Relaxed point defects in AlMg4Ag3In2S10 (C2)

Each is one defect in a periodic cell, named by the atoms that it adds and removes. Nearby atoms may have rearranged, and its site needn't be the most stable one. Unless it was free, the lattice is the bulk crystal's, which may come from another functional.

Mg in place of one Al atom (Ag18Al5In12Mg25S60, charge -1), relaxed in r2SCAN:
120
Lattice="12.5212 5.7859 0.2381 -6.433 2.8929 -12.8959 -6.2606 14.4647 -0.1191" pbc="T T T"
Al -6.432 8.646 -12.894
Al -6.413 14.447 -12.888
S -10.749 16.027 -12.467
S -4.627 7.408 -12.362
S -4.612 13.2 -12.348
S -4.669 18.968 -12.347
S 1.609 10.325 -12.229
S 1.626 16.117 -12.24
Mg -8.921 11.609 -11.708
Mg -8.902 17.359 -11.724
Mg -2.677 8.703 -11.599
Mg -2.66 14.516 -11.607
Mg -2.719 20.3 -11.595
Mg 3.569 11.62 -11.425
S -7.071 10.021 -11.177
S -7.025 15.8 -11.158
S -0.812 7.146 -11.06
S -0.817 12.938 -11.063
S -0.816 18.737 -11.06
S 5.386 10.127 -10.829
Ag -5.127 5.774 -10.402
Ag -5.121 11.555 -10.425
Ag -5.1 17.35 -10.4
Ag 1.154 8.668 -10.302
Ag 1.122 14.487 -10.311
Ag 1.175 20.271 -10.324
S -3.227 4.241 -9.653
S -3.234 10.029 -9.644
S -3.216 15.818 -9.648
S 3.02 7.148 -9.494
S 2.982 12.971 -9.491
S 3.03 18.696 -9.509
In -7.621 14.394 -9.11
In -1.357 5.716 -9.007
In -1.356 11.508 -9.007
In -1.352 17.321 -9.011
In 4.886 8.671 -8.881
In 4.897 14.403 -8.867
S -5.707 7.296 -8.455
S -5.702 13.057 -8.479
S 0.555 10.178 -8.356
S 0.56 4.394 -8.343
S 0.552 15.977 -8.348
S 6.787 7.294 -8.243
Mg -3.91 2.876 -7.732
Mg -3.897 8.679 -7.707
Mg -3.89 14.451 -7.732
Mg 2.367 5.791 -7.586
Mg 2.361 11.57 -7.579
Mg 2.369 17.353 -7.578
S -8.317 15.856 -7.248
S -2.049 7.187 -7.144
S -2.042 12.965 -7.143
S -2.04 18.77 -7.137
S 4.192 10.088 -6.968
S 4.222 15.868 -6.999
Ag -6.335 11.583 -6.493
Ag -6.347 17.346 -6.51
Ag -0.092 8.675 -6.396
Ag -0.084 14.466 -6.398
Ag 6.188 5.801 -6.281
Ag 6.171 11.567 -6.264
S -4.375 10.075 -5.76
S -4.361 15.868 -5.818
S 1.87 7.193 -5.639
S 1.871 12.976 -5.634
S 1.883 18.767 -5.639
S 8.14 10.076 -5.539
Mg -2.542 5.787 -5.198
Mg -2.529 11.568 -5.189
Mg -2.528 17.351 -5.205
Mg 3.721 8.673 -5.052
Mg 3.73 14.457 -5.062
Mg 3.746 20.241 -5.045
S -6.95 13.082 -4.543
S -0.737 4.401 -4.445
S -0.718 10.173 -4.43
S -0.721 15.962 -4.432
S 5.541 7.294 -4.308
S 5.543 13.073 -4.299
In -5.073 8.632 -3.881
In -5.049 14.456 -3.901
In 1.186 5.712 -3.79
In 1.188 11.512 -3.771
In 1.19 17.299 -3.779
In 7.461 8.62 -3.665
S -3.198 7.135 -3.258
S -3.185 12.927 -3.287
S 3.099 4.281 -3.173
S 3.064 10.033 -3.12
S 3.064 15.817 -3.147
S 9.319 7.14 -3.004
Ag -1.297 2.879 -2.493
Ag -1.298 8.647 -2.495
Ag -1.316 14.452 -2.485
Ag 4.947 5.81 -2.356
Ag 4.946 11.57 -2.353
Ag 4.929 17.386 -2.338
S 0.704 1.443 -1.833
S 0.646 7.121 -1.719
S 0.649 12.926 -1.712
S 6.859 4.243 -1.613
S 6.899 10.043 -1.601
S 6.916 15.847 -1.602
Mg -3.698 11.616 -1.302
Mg 2.518 2.936 -1.234
Mg 2.491 8.704 -1.18
Mg 2.501 14.515 -1.187
Mg 8.733 5.795 -1.05
Mg 8.765 11.608 -1.057
S -1.744 10.274 -0.553
S -1.794 16.096 -0.551
S -1.807 4.52 -0.535
S 4.457 7.429 -0.416
S 4.474 13.227 -0.431
S 4.322 18.927 -0.433
Al -0.012 17.344 -0.006
Al 6.26 8.677 0.119
Al 6.267 14.49 0.117
Mg 6.264 20.233 0.119
